Relaxed structures: Fm-3m Cu(100) on Cmc21 Gd3GaO6(110)

12 cells of Cu(100) on 2 of Gd3GaO6(110), with [010] along [1-10]; the film is strained by +1.8% and +0.0% in the plane and −1.2% along its normal. The learned potential PET-MAD placed the film on the substrate, for up to three pairs of terminations. DFT then relaxed up to 6 Å on each side of the interface, with the rest of the substrate held and the rest of the film rigid, and the same atoms of each slab alone.

The interface (Cu84Ga12Gd36O72), relaxed in r2SCAN+rVV10:
204
Lattice="0 7.1407 0 -10.8969 0 0 0 0 46.08" pbc="T T F"
O -9.717 6.855 6.998
O -4.268 6.855 6.998
O -9.593 2.862 7.249
O -4.144 2.862 7.249
Gd -10.438 4.82 7.276
Gd -4.989 4.82 7.276
Ga -10.406 1.279 7.729
Ga -4.958 1.279 7.729
O -6.751 1.398 8.048
O -1.303 1.398 8.048
O -6.684 4.799 8.519
O -1.236 4.799 8.519
Gd -7.948 6.745 8.624
Gd -2.499 6.745 8.624
O -9.342 4.996 9.083
O -3.894 4.996 9.083
Gd -8.13 3.044 9.154
Gd -2.681 3.044 9.154
O -9.433 1.11 9.4
O -3.984 1.11 9.4
O -6.743 6.877 10.505
O -1.294 6.877 10.505
Gd -10.889 4.856 10.686
Gd -5.44 4.856 10.686
O -6.676 2.964 10.889
O -1.228 2.964 10.889
O -9.405 3.222 11.176
O -3.957 3.222 11.176
Gd -10.637 1.367 11.287
Gd -5.189 1.367 11.287
O -9.585 6.468 11.897
O -4.137 6.468 11.897
Ga -7.759 6.652 12.035
Ga -2.311 6.652 12.035
O -6.8 5.167 12.645
O -1.352 5.167 12.645
Gd -7.929 3.183 12.766
Gd -2.481 3.183 12.766
O -7.005 0.855 13.106
O -1.556 0.855 13.106
O -9.729 1.53 13.645
O -4.281 1.53 13.645
Gd -10.653 6.341 13.984
Gd -5.205 6.341 13.984
O -9.524 4.358 14.106
O -4.076 4.358 14.106
Ga -10.483 2.873 14.716
Ga -5.035 2.873 14.716
O -6.854 3.081 14.883
O -1.406 3.081 14.883
Gd -7.929 1.04 15.452
Gd -2.481 1.04 15.452
O -6.688 6.309 15.635
O -1.239 6.309 15.635
O -9.412 6.579 15.851
O -3.963 6.579 15.851
Gd -8.181 4.657 16.14
Gd -2.732 4.657 16.14
O -9.524 2.607 16.3
O -4.076 2.607 16.3
O -6.8 1.363 17.413
O -1.352 1.363 17.413
Gd -5.457 6.453 17.573
Gd -0.008 6.453 17.573
O -6.688 4.531 17.862
O -1.239 4.531 17.862
O -9.412 4.802 18.078
O -3.963 4.802 18.078
Gd -10.653 2.929 18.261
Gd -5.205 2.929 18.261
O -9.578 0.888 18.831
O -4.13 0.888 18.831
Ga -7.759 1.097 18.997
Ga -2.311 1.097 18.997
O -6.8 6.752 19.608
O -1.352 6.752 19.608
Gd -7.929 4.769 19.729
Gd -2.481 4.769 19.729
O -7.005 2.44 20.069
O -1.556 2.44 20.069
O -9.729 3.115 20.607
O -4.281 3.115 20.607
Gd -10.653 0.786 20.947
Gd -5.205 0.786 20.947
O -9.524 5.944 21.068
O -4.076 5.944 21.068
Ga -10.484 4.458 21.661
Ga -5.035 4.461 21.664
O -6.849 4.662 21.841
O -1.401 4.658 21.85
Gd -7.917 2.624 22.432
Gd -2.482 2.621 22.448
O -6.672 0.768 22.601
O -1.235 0.764 22.592
O -9.402 1.016 22.819
O -3.968 1.004 22.836
Gd -8.167 6.248 23.067
Gd -2.731 6.242 23.083
O -9.515 4.196 23.227
O -4.091 4.208 23.244
O -6.774 2.888 24.42
O -1.327 2.895 24.4
Gd -10.865 0.932 24.568
Gd -5.407 0.928 24.583
O -6.623 6.128 24.74
O -1.191 6.139 24.736
O -9.397 6.339 25.065
O -3.945 6.328 25.114
Gd -10.677 4.42 25.167
Gd -5.214 4.403 25.216
O -9.556 2.535 25.748
O -4.028 2.5 25.681
Ga -7.779 2.697 26.022
Ga -2.257 2.671 26.053
Gd -7.849 6.336 26.536
O -1.318 1.161 26.618
Gd -2.37 6.339 26.566
O -6.953 1.195 26.703
O -1.52 4.22 26.842
O -7.076 4.207 26.868
Cu -0.673 1.033 28.611
Cu -7.784 1.12 28.724
Cu -9.704 2.811 28.694
Cu -5.898 2.88 28.739
Cu -0.61 4.639 28.672
Cu -2.511 2.885 28.846
Cu -7.869 4.532 28.763
Cu -9.709 6.391 28.808
Cu -4.178 1.029 28.886
Cu -4.197 4.706 28.883
Cu -5.934 6.415 28.914
Cu -2.472 6.421 29.215
Cu -9.674 1.076 30.426
Cu -6.06 1.106 30.548
Cu -7.861 2.821 30.5
Cu -0.571 2.827 30.462
Cu -9.684 4.586 30.451
Cu -7.859 6.417 30.455
Cu -0.535 6.422 30.545
Cu -2.368 1.162 30.603
Cu -4.249 2.859 30.558
Cu -6.079 4.595 30.561
Cu -2.363 4.554 30.637
Cu -4.291 6.423 30.685
Cu -7.886 1.055 32.291
Cu -4.233 1.08 32.334
Cu -0.55 1.066 32.303
Cu -9.669 2.837 32.29
Cu -6.067 2.844 32.327
Cu -7.894 4.626 32.279
Cu -4.239 4.616 32.332
Cu -0.543 4.619 32.301
Cu -9.652 6.418 32.276
Cu -6.092 6.418 32.32
Cu -2.389 6.427 32.302
Cu -2.39 2.842 32.358
Cu -9.674 1.059 34.068
Cu -6.042 1.059 34.068
Cu -2.41 1.059 34.068
Cu -7.858 2.845 34.068
Cu -4.226 2.845 34.068
Cu -0.594 2.845 34.068
Cu -9.674 4.63 34.068
Cu -6.042 4.63 34.068
Cu -2.41 4.63 34.068
Cu -7.858 6.415 34.068
Cu -4.226 6.415 34.068
Cu -0.594 6.415 34.068
Cu -7.858 1.06 35.798
Cu -4.226 1.06 35.798
Cu -0.594 1.06 35.798
Cu -9.675 2.845 35.798
Cu -6.042 2.845 35.798
Cu -2.41 2.845 35.798
Cu -7.858 4.63 35.798
Cu -4.226 4.63 35.798
Cu -0.594 4.63 35.798
Cu -9.675 6.416 35.798
Cu -6.042 6.416 35.798
Cu -2.41 6.416 35.798
Cu -9.677 1.059 37.557
Cu -6.045 1.059 37.557
Cu -2.413 1.059 37.557
Cu -7.861 2.844 37.557
Cu -4.229 2.844 37.557
Cu -0.597 2.844 37.557
Cu -9.677 4.629 37.557
Cu -6.045 4.629 37.557
Cu -2.413 4.629 37.557
Cu -7.861 6.414 37.557
Cu -4.229 6.414 37.557
Cu -0.597 6.414 37.557
Cu -7.861 1.058 39.253
Cu -4.229 1.058 39.253
Cu -0.597 1.058 39.253
Cu -9.678 2.843 39.253
Cu -6.045 2.843 39.253
Cu -2.413 2.843 39.253
Cu -7.861 4.629 39.253
Cu -4.229 4.629 39.253
Cu -0.597 4.629 39.253
Cu -9.678 6.414 39.253
Cu -6.045 6.414 39.253
Cu -2.413 6.414 39.253

The strained slab of Fm-3m Cu(100) alone (Cu84), relaxed in r2SCAN+rVV10:
84
Lattice="0 7.1407 0 -10.8969 0 0 0 0 24" pbc="T T F"
Cu -7.854 1.044 6.774
Cu -4.221 1.043 6.774
Cu -0.59 1.043 6.774
Cu -9.671 2.829 6.774
Cu -6.037 2.829 6.774
Cu -2.406 2.829 6.774
Cu -7.854 4.613 6.774
Cu -4.222 4.614 6.774
Cu -0.59 4.614 6.774
Cu -9.67 6.399 6.774
Cu -6.038 6.399 6.774
Cu -2.406 6.399 6.774
Cu -9.67 1.044 8.478
Cu -6.037 1.044 8.478
Cu -2.405 1.044 8.478
Cu -7.854 2.829 8.478
Cu -4.221 2.829 8.478
Cu -0.59 2.829 8.478
Cu -9.67 4.614 8.478
Cu -6.038 4.614 8.478
Cu -2.405 4.614 8.478
Cu -7.854 6.399 8.478
Cu -4.221 6.399 8.479
Cu -0.589 6.399 8.478
Cu -7.853 1.044 10.245
Cu -4.221 1.044 10.246
Cu -0.589 1.044 10.246
Cu -9.669 2.829 10.245
Cu -6.037 2.829 10.245
Cu -2.405 2.829 10.246
Cu -7.853 4.614 10.245
Cu -4.221 4.614 10.246
Cu -0.589 4.614 10.246
Cu -9.669 6.399 10.246
Cu -6.037 6.399 10.246
Cu -2.405 6.399 10.246
Cu -9.669 1.044 12.001
Cu -6.037 1.044 12.001
Cu -2.404 1.044 12.001
Cu -7.853 2.829 12.001
Cu -4.22 2.829 12.001
Cu -0.588 2.829 12.001
Cu -9.669 4.614 12.001
Cu -6.037 4.614 12.001
Cu -2.404 4.614 12.001
Cu -7.853 6.399 12.001
Cu -4.22 6.399 12.001
Cu -0.588 6.399 12.001
Cu -7.853 1.044 13.731
Cu -4.221 1.044 13.731
Cu -0.588 1.044 13.731
Cu -9.669 2.829 13.731
Cu -6.037 2.829 13.731
Cu -2.405 2.829 13.731
Cu -7.853 4.615 13.731
Cu -4.221 4.615 13.731
Cu -0.588 4.615 13.731
Cu -9.669 6.4 13.731
Cu -6.037 6.4 13.731
Cu -2.405 6.4 13.731
Cu -9.672 1.043 15.49
Cu -6.039 1.043 15.49
Cu -2.407 1.043 15.49
Cu -7.856 2.828 15.49
Cu -4.223 2.828 15.49
Cu -0.591 2.828 15.49
Cu -9.672 4.613 15.49
Cu -6.039 4.613 15.49
Cu -2.407 4.613 15.49
Cu -7.856 6.399 15.49
Cu -4.223 6.399 15.49
Cu -0.591 6.399 15.49
Cu -7.856 1.042 17.186
Cu -4.224 1.042 17.186
Cu -0.591 1.042 17.186
Cu -9.672 2.828 17.186
Cu -6.04 2.828 17.186
Cu -2.408 2.828 17.186
Cu -7.856 4.613 17.186
Cu -4.224 4.613 17.186
Cu -0.591 4.613 17.186
Cu -9.672 6.398 17.186
Cu -6.04 6.398 17.186
Cu -2.408 6.398 17.186
